Relaxed crystal structures

BiRhRuO6 (P4mm), relaxed in r2SCAN+rVV10:
{"group": "P4mm", "cell": {"a": 3.865, "c": 7.636}, "sites": [["Bi", "1a", 0, 0, 0], ["Rh", "1b", 0.5, 0.5, 0.2477], ["Ru", "1b", 0.5, 0.5, 0.724], ["O", "1b", 0.5, 0.5, 0.491], ["O", "1b", 0.5, 0.5, 0.9845], ["O", "2c", 0.5, 0, 0.1945], ["O", "2c", 0.5, 0, 0.7626]]}

BiRhRuO6 (P312), relaxed in r2SCAN+rVV10:
{"group": "P312", "cell": {"a": 5.198, "c": 4.746}, "sites": [["Bi", "1a", 0, 0, 0], ["Rh", "1d", "1/3", "2/3", 0.5], ["Ru", "1f", "2/3", "1/3", 0.5], ["O", "6l", 0.3722, 0.0059, 0.2757]]}

BiRhRuO6 (C2), relaxed in r2SCAN+rVV10:
{"group": "C2", "cell": {"a": 16.461, "b": 4.71, "c": 5.362, "beta": 88.71}, "sites": [["Bi", "2a", 0, 0.2415, 0], ["Bi", "2b", 0, 0.74, 0.5], ["Ru", "4c", 0.1723, 0.2192, 0.5998], ["Rh", "4c", 0.1754, 0.7412, 0.0977], ["O", "4c", 0.069, 0.3942, 0.6512], ["O", "4c", 0.0663, 0.5803, 0.157], ["O", "4c", 0.1337, 0.0423, 0.3122], ["O", "4c", 0.128, 0.9309, 0.808], ["O", "4c", 0.2145, 0.4176, 0.8973], ["O", "4c", 0.2196, 0.5452, 0.399]]}

BiRhRuO6 (Cc), relaxed in r2SCAN+rVV10:
{"group": "Cc", "cell": {"a": 16.419, "b": 4.714, "c": 5.356, "beta": 88.85}, "sites": [["Bi", "4a", 0, 0.2466, 0.25], ["Ru", "4a", 0.179, 0.2434, 0.8502], ["Rh", "4a", 0.8323, 0.7622, 0.1572], ["O", "4a", 0.077, 0.4155, 0.9067], ["O", "4a", 0.9427, 0.6062, 0.1051], ["O", "4a", 0.1391, 0.0536, 0.567], ["O", "4a", 0.8785, 0.9419, 0.4526], ["O", "4a", 0.222, 0.4381, 0.15], ["O", "4a", 0.7882, 0.5688, 0.8541]]}

BiRhRuO6 (Pmn21), relaxed in r2SCAN+rVV10:
{"group": "Pmn2_1", "cell": {"a": 7.374, "b": 10.848, "c": 5.321}, "sites": [["Bi", "2a", 0, 0.2068, 0.042], ["Bi", "2a", 0, 0.6923, 0.4275], ["Ru", "4b", 0.2532, 0.1112, 0.5413], ["Rh", "4b", 0.2517, 0.6113, 0.921], ["O", "4b", 0.1903, 0.0312, 0.8462], ["O", "4b", 0.1859, 0.54, 0.5953], ["O", "4b", 0.2084, 0.2713, 0.713], ["O", "4b", 0.2115, 0.7771, 0.7507], ["O", "2a", 0, 0.3701, 0.2913], ["O", "2a", 0, 0.8755, 0.1487], ["O", "2a", 0, 0.1044, 0.425], ["O", "2a", 0, 0.6006, 0.0532]]}

BiRuO4 (C2/c), relaxed in r2SCAN+rVV10:
{"group": "C2/c", "cell": {"a": 11.789, "b": 4.827, "c": 5.333, "beta": 105.99}, "sites": [["Bi", "4e", 0, 0.25, 0.25], ["Ru", "4c", 0.25, 0.25, 0], ["O", "8f", 0.1904, 0.0525, 0.6709], ["O", "8f", 0.0961, 0.4045, 0.9609]]}

BiRhRuO6 (P1), relaxed in r2SCAN+rVV10:
{"group": "P1", "cell": {"a": 4.808, "b": 5.401, "c": 32.335, "alpha": 87.71, "beta": 89.37, "gamma": 89.96}, "sites": [["Bi", "1a", 0, 0, 0], ["Bi", "1a", 0.0107, 0.8252, 0.8254], ["Bi", "1a", 0.0981, 0.1872, 0.2025], ["Bi", "1a", 0.4929, 0.5279, 0.0276], ["Bi", "1a", 0.5086, 0.3571, 0.8506], ["Bi", "1a", 0.528, 0.0883, 0.6633], ["Bi", "1a", 0.5968, 0.6623, 0.1754], ["Bi", "1a", 0.9733, 0.5858, 0.6517], ["Rh", "1a", 0.0051, 0.0236, 0.5805], ["Rh", "1a", 0.008, 0.706, 0.5053], ["Rh", "1a", 0.0141, 0.386, 0.4295], ["Rh", "1a", 0.0159, 0.0634, 0.3541], ["Rh", "1a", 0.5092, 0.2067, 0.5052], ["Rh", "1a", 0.5104, 0.5231, 0.5811], ["Rh", "1a", 0.5136, 0.8862, 0.4295], ["Rh", "1a", 0.5218, 0.5645, 0.354], ["Ru", "1a", 0.0272, 0.7533, 0.2771], ["Ru", "1a", 0.0487, 0.596, 0.102], ["Ru", "1a", 0.0674, 0.433, 0.9271], ["Ru", "1a", 0.0778, 0.2569, 0.751], ["Ru", "1a", 0.5243, 0.2584, 0.2778], ["Ru", "1a", 0.5497, 0.0962, 0.1019], ["Ru", "1a", 0.5663, 0.923, 0.9256], ["Ru", "1a", 0.5734, 0.7419, 0.7512], ["O", "1a", 0.1367, 0.9686, 0.6374], ["O", "1a", 0.1655, 0.5415, 0.1595], ["O", "1a", 0.1814, 0.7171, 0.561], ["O", "1a", 0.1824, 0.3982, 0.4848], ["O", "1a", 0.188, 0.0778, 0.409], ["O", "1a", 0.1949, 0.755, 0.3322], ["O", "1a", 0.2109, 0.3625, 0.9812], ["O", "1a", 0.2136, 0.4643, 0.2568], ["O", "1a", 0.2281, 0.1869, 0.8047], ["O", "1a", 0.2496, 0.3105, 0.0821], ["O", "1a", 0.2694, 0.1446, 0.9065], ["O", "1a", 0.3091, 0.9893, 0.728], ["O", "1a", 0.3284, 0.974, 0.2565], ["O", "1a", 0.3292, 0.2209, 0.5606], ["O", "1a", 0.3377, 0.8979, 0.4848], ["O", "1a", 0.3422, 0.5781, 0.4089], ["O", "1a", 0.3466, 0.4878, 0.733], ["O", "1a", 0.3495, 0.2528, 0.3328], ["O", "1a", 0.3661, 0.7978, 0.0829], ["O", "1a", 0.3786, 0.6357, 0.9059], ["O", "1a", 0.3957, 0.4821, 0.6412], ["O", "1a", 0.3999, 0.0291, 0.1568], ["O", "1a", 0.4351, 0.8725, 0.9832], ["O", "1a", 0.4379, 0.7108, 0.8084], ["O", "1a", 0.6568, 0.3074, 0.2224], ["O", "1a", 0.6791, 0.5163, 0.5254], ["O", "1a", 0.6853, 0.1943, 0.45], ["O", "1a", 0.6905, 0.8719, 0.3745], ["O", "1a", 0.7009, 0.814, 0.6039], ["O", "1a", 0.7037, 0.1599, 0.0487], ["O", "1a", 0.7087, 0.5517, 0.2978], ["O", "1a", 0.7199, 0.994, 0.8729], ["O", "1a", 0.7329, 0.3929, 0.1219], ["O", "1a", 0.7632, 0.7873, 0.7007], ["O", "1a", 0.7654, 0.2116, 0.9475], ["O", "1a", 0.7952, 0.0159, 0.7722], ["O", "1a", 0.806, 0.3105, 0.6042], ["O", "1a", 0.8353, 0.0171, 0.5253], ["O", "1a", 0.8399, 0.0514, 0.2979], ["O", "1a", 0.8397, 0.6943, 0.45], ["O", "1a", 0.843, 0.3707, 0.3744], ["O", "1a", 0.8502, 0.8804, 0.1232], ["O", "1a", 0.8542, 0.5177, 0.7771], ["O", "1a", 0.8752, 0.8219, 0.2252], ["O", "1a", 0.8767, 0.7208, 0.9473], ["O", "1a", 0.8945, 0.2925, 0.6992], ["O", "1a", 0.9324, 0.6456, 0.0461], ["O", "1a", 0.9409, 0.4745, 0.8713]]}

BiRuO4 (P21), relaxed in r2SCAN+rVV10:
{"group": "P2_1", "cell": {"a": 5.378, "b": 5.042, "c": 5.6, "beta": 100.58}, "sites": [["Bi", "2a", 0.2466, 0, 0.0713], ["Ru", "2a", 0.246, 0.5498, 0.503], ["O", "2a", 0.0174, 0.8469, 0.3761], ["O", "2a", 0.1447, 0.4138, 0.1797], ["O", "2a", 0.361, 0.6922, 0.815], ["O", "2a", 0.491, 0.2602, 0.6207]]}

BiRhRuO6 (Pc), relaxed in r2SCAN+rVV10:
{"group": "Pc", "cell": {"a": 32.799, "b": 4.731, "c": 5.338, "beta": 88.54}, "sites": [["Ru", "2a", 0, 0.2515, 0], ["Ru", "2a", 0.1741, 0.2481, 0.1744], ["Ru", "2a", 0.8258, 0.248, 0.8231], ["Ru", "2a", 0.3485, 0.2442, 0.3456], ["Rh", "2a", 0.6517, 0.2599, 0.6322], ["Rh", "2a", 0.425, 0.253, 0.6619], ["Rh", "2a", 0.5761, 0.2499, 0.3141], ["Rh", "2a", 0.5004, 0.2498, -0.0113], ["Bi", "2a", 0.0857, 0.2539, 0.582], ["Bi", "2a", 0.9115, 0.2461, 0.4078], ["Bi", "2a", 0.2598, 0.2473, 0.7533], ["Bi", "2a", 0.7365, 0.2516, 0.2226], ["O", "2a", 0.0224, 0.4436, 0.2913], ["O", "2a", 0.9808, 0.0541, 0.711], ["O", "2a", 0.0547, 0.1003, 0.9364], ["O", "2a", 0.9476, 0.4098, 0.0594], ["O", "2a", 0.1217, 0.0904, 0.2341], ["O", "2a", 0.8805, 0.4015, 0.7609], ["O", "2a", 0.1551, 0.4451, 0.8845], ["O", "2a", 0.8486, 0.0532, 0.1118], ["O", "2a", 0.1964, 0.0576, 0.4658], ["O", "2a", 0.8065, 0.4501, 0.537], ["O", "2a", 0.2291, 0.3976, 0.1106], ["O", "2a", 0.774, 0.0835, 0.88], ["O", "2a", 0.2965, 0.4112, 0.4066], ["O", "2a", 0.7071, 0.1073, 0.5795], ["O", "2a", 0.3287, 0.0561, 0.0609], ["O", "2a", 0.6742, 0.4391, 0.9297], ["O", "2a", 0.3699, 0.4344, 0.6451], ["O", "2a", 0.6306, 0.0702, 0.3316], ["O", "2a", 0.4031, 0.0777, 0.3497], ["O", "2a", 0.5967, 0.4249, 0.6253], ["O", "2a", 0.446, 0.424, 0.9705], ["O", "2a", 0.555, 0.0767, 0.005], ["O", "2a", 0.4793, 0.076, 0.6796], ["O", "2a", 0.5215, 0.4236, 0.2983]]}

BiRhRuO6 (P-31m), relaxed in r2SCAN+rVV10:
{"group": "P-31m", "cell": {"a": 5.203, "c": 9.63}, "sites": [["Bi", "2e", 0, 0, 0.2639], ["Ru", "2c", "1/3", "2/3", 0], ["Rh", "2d", "1/3", "2/3", 0.5], ["O", "6k", 0.6238, 0, 0.1092], ["O", "6k", 0.3629, 0, 0.3892]]}

BiRhRuO6 (P21/c), relaxed in r2SCAN+rVV10:
{"group": "P2_1/c", "cell": {"a": 5.31, "b": 14.189, "c": 5.522, "beta": 89.6}, "sites": [["Bi", "4e", 0.7566, 0.0013, 0.2087], ["Ru", "4e", 0.3299, 0.1729, 0.3519], ["Rh", "4e", 0.8256, 0.173, 0.6491], ["O", "4e", 0.425, 0.0899, 0.0997], ["O", "4e", 0.9336, 0.0893, 0.9112], ["O", "4e", 1.0366, 0.0958, 0.4291], ["O", "4e", 0.5304, 0.0956, 0.5725], ["O", "4e", 0.1664, 0.2585, 0.1333], ["O", "4e", 0.6512, 0.2591, 0.8728]]}

BiRhRuO6 (P21/c), relaxed in r2SCAN+rVV10:
{"group": "P2_1/c", "cell": {"a": 32.843, "b": 4.709, "c": 5.348, "beta": 88.19}, "sites": [["Ru", "2a", 0, 0, 0], ["Ru", "4e", 0.1743, 0.0012, 0.1746], ["Ru", "2b", 0.5, 0, 0], ["Rh", "4e", 0.3484, 0.9896, 0.3633], ["Rh", "4e", 0.4241, 0.0002, 0.677], ["Bi", "4e", 0.0873, 0.0034, 0.5857], ["Bi", "4e", 0.263, 0.9984, 0.772], ["O", "4e", 0.0207, 0.1951, 0.2886], ["O", "4e", 0.0534, 0.8449, 0.938], ["O", "4e", 0.1205, 0.8437, 0.2354], ["O", "4e", 0.1524, 0.1992, 0.8889], ["O", "4e", 0.1945, 0.7988, 0.4587], ["O", "4e", 0.2265, 0.165, 0.1166], ["O", "4e", 0.2935, 0.1454, 0.4169], ["O", "4e", 0.3258, 0.8096, 0.0684], ["O", "4e", 0.3699, 0.1818, 0.6611], ["O", "4e", 0.4032, 0.8228, 0.369], ["O", "4e", 0.4466, 0.1768, 0.9811], ["O", "4e", 0.4787, 0.8147, 0.6972]]}

BiRuO4 (Pna21), relaxed in r2SCAN+rVV10:
{"group": "Pna2_1", "cell": {"a": 5.412, "b": 4.779, "c": 11.535}, "sites": [["Bi", "4a", 0.9717, 0.0036, 0.005], ["Ru", "4a", 0.3663, -0.0038, 0.2509], ["O", "4a", 0.3242, 0.1454, 0.0964], ["O", "4a", 0.1549, 0.6998, 0.1928], ["O", "4a", 0.0786, 0.1987, 0.3037], ["O", "4a", 0.3687, 0.844, 0.4058]]}

BiRhRuO6 (P2/c), relaxed in r2SCAN+rVV10:
{"group": "P2/n", "cell": {"a": 16.452, "b": 4.715, "c": 5.348, "beta": 88.68}, "sites": [["Bi", "2f", 0.75, 0.0087, 0.25], ["Bi", "2e", 0.75, 0.5076, 0.75], ["Ru", "4g", 0.9225, 0.9881, 0.8439], ["Rh", "4g", 0.9247, 0.5081, 0.3477], ["O", "4g", 0.8193, 0.1628, 0.903], ["O", "4g", 0.8158, 0.3486, 0.4058], ["O", "4g", 0.883, 0.8133, 0.5576], ["O", "4g", 0.8798, 0.6968, 0.0518], ["O", "4g", 0.9681, 0.1796, 0.1458], ["O", "4g", 0.9658, 0.3153, 0.6502]]}

BiRhRuO6 (P21/c), no spin, relaxed in r2SCAN+rVV10:
{"group": "P2_1/c", "cell": {"a": 5.318, "b": 14.27, "c": 5.49, "beta": 89.15}, "sites": [["Bi", "4e", 0.7638, 0.0026, 0.2207], ["Ru", "4e", 0.3418, 0.1748, 0.3542], ["Rh", "4e", 0.8297, 0.1731, 0.6518], ["O", "4e", 0.4196, 0.0918, 0.1112], ["O", "4e", 0.9364, 0.0886, 0.9129], ["O", "4e", 1.04, 0.095, 0.4334], ["O", "4e", 0.5343, 0.0965, 0.5795], ["O", "4e", 0.1705, 0.2606, 0.1324], ["O", "4e", 0.6548, 0.2587, 0.8756]]}

BiRhRuO6 (Pc), no spin, relaxed in r2SCAN+rVV10:
{"group": "Pc", "cell": {"a": 33.159, "b": 4.68, "c": 5.358, "beta": 87.76}, "sites": [["Ru", "2a", 0, 0.2533, 0], ["Ru", "2a", 0.1749, 0.2467, 0.18], ["Ru", "2a", 0.8243, 0.2453, 0.8154], ["Ru", "2a", 0.3503, 0.2432, 0.3705], ["Rh", "2a", 0.6513, 0.2586, 0.6241], ["Rh", "2a", 0.4261, 0.2498, 0.6826], ["Rh", "2a", 0.5762, 0.2494, 0.3155], ["Rh", "2a", 0.5011, 0.2501, -0.0013], ["Bi", "2a", 0.0861, 0.2504, 0.5821], ["Bi", "2a", 0.9109, 0.2505, 0.4069], ["Bi", "2a", 0.2618, 0.2524, 0.7702], ["Bi", "2a", 0.7339, 0.2558, 0.2046], ["O", "2a", 0.0223, 0.451, 0.2806], ["O", "2a", 0.9837, 0.0437, 0.7276], ["O", "2a", 0.0554, 0.103, 0.9396], ["O", "2a", 0.9478, 0.418, 0.0642], ["O", "2a", 0.1228, 0.0794, 0.2423], ["O", "2a", 0.8801, 0.4006, 0.7606], ["O", "2a", 0.1577, 0.4612, 0.9114], ["O", "2a", 0.8475, 0.039, 0.0889], ["O", "2a", 0.1972, 0.0426, 0.4543], ["O", "2a", 0.8084, 0.4668, 0.5498], ["O", "2a", 0.2296, 0.4034, 0.1208], ["O", "2a", 0.7734, 0.0732, 0.8711], ["O", "2a", 0.2975, 0.4142, 0.4242], ["O", "2a", 0.7065, 0.1082, 0.5671], ["O", "2a", 0.332, 0.0453, 0.0914], ["O", "2a", 0.6748, 0.4423, 0.9166], ["O", "2a", 0.3723, 0.4385, 0.6683], ["O", "2a", 0.6299, 0.0666, 0.3296], ["O", "2a", 0.4043, 0.0736, 0.3768], ["O", "2a", 0.5973, 0.4312, 0.6174], ["O", "2a", 0.4476, 0.4286, 0.9835], ["O", "2a", 0.5546, 0.0686, 0.0166], ["O", "2a", 0.4796, 0.0695, 0.698], ["O", "2a", 0.5226, 0.4308, 0.2991]]}

BiRhRuO6 (P312), relaxed in r2SCAN:
{"group": "P312", "cell": {"a": 5.205, "c": 4.794}, "sites": [["Bi", "1a", 0, 0, 0], ["Rh", "1d", "1/3", "2/3", 0.5], ["Ru", "1f", "2/3", "1/3", 0.5], ["O", "6l", 0.372, 0.006, 0.278]]}

BiRhRuO6 (Cc), relaxed in r2SCAN:
{"group": "Cc", "cell": {"a": 16.525, "b": 4.721, "c": 5.399, "beta": 88.49}, "sites": [["Bi", "4a", 0, 0.2516, 0.25], ["Ru", "4a", 0.1789, 0.2425, 0.8505], ["Rh", "4a", 0.8313, 0.764, 0.1521], ["O", "4a", 0.077, 0.4161, 0.906], ["O", "4a", 0.9413, 0.6037, 0.1013], ["O", "4a", 0.1395, 0.049, 0.5725], ["O", "4a", 0.8772, 0.9468, 0.4428], ["O", "4a", 0.2219, 0.4421, 0.1456], ["O", "4a", 0.7871, 0.566, 0.853]]}

BiRhRuO6 (P21/m), relaxed in r2SCAN+rVV10:
{"group": "P2_1/m", "cell": {"a": 5.3, "b": 7.347, "c": 10.819, "beta": 90.17}, "sites": [["Bi", "2e", 0.0519, 0.25, 0.0504], ["Bi", "2e", 0.4424, 0.25, 0.551], ["Rh", "4f", 0.0595, 0.0045, 0.3648], ["Ru", "4f", 0.4385, 0.0029, 0.8579], ["O", "2e", 0.0661, 0.25, 0.6472], ["O", "2e", 0.1917, 0.25, 0.3751], ["O", "2e", 0.3231, 0.25, 0.8741], ["O", "2e", 0.4381, 0.25, 0.1472], ["O", "4f", 0.1217, 0.5642, 0.7911], ["O", "4f", 0.2389, 0.5412, 0.5246], ["O", "4f", 0.2728, 0.5397, 0.0242], ["O", "4f", 0.3847, 0.5647, 0.2868]]}

BiRhRuO6 (P21/m), no spin, relaxed in r2SCAN+rVV10:
{"group": "P2_1/m", "cell": {"a": 5.277, "b": 7.324, "c": 10.823, "beta": 89.71}, "sites": [["Bi", "2e", 0.053, 0.25, 0.0538], ["Bi", "2e", 0.4395, 0.25, 0.548], ["Rh", "4f", 0.0614, 0.0022, 0.3627], ["Ru", "4f", 0.4373, 0.0034, 0.8582], ["O", "2e", 0.0762, 0.25, 0.6555], ["O", "2e", 0.2006, 0.25, 0.3761], ["O", "2e", 0.3352, 0.25, 0.8782], ["O", "2e", 0.4373, 0.25, 0.1464], ["O", "4f", 0.1267, 0.5714, 0.7883], ["O", "4f", 0.2359, 0.5431, 0.5236], ["O", "4f", 0.272, 0.5375, 0.0234], ["O", "4f", 0.3819, 0.5679, 0.2853]]}
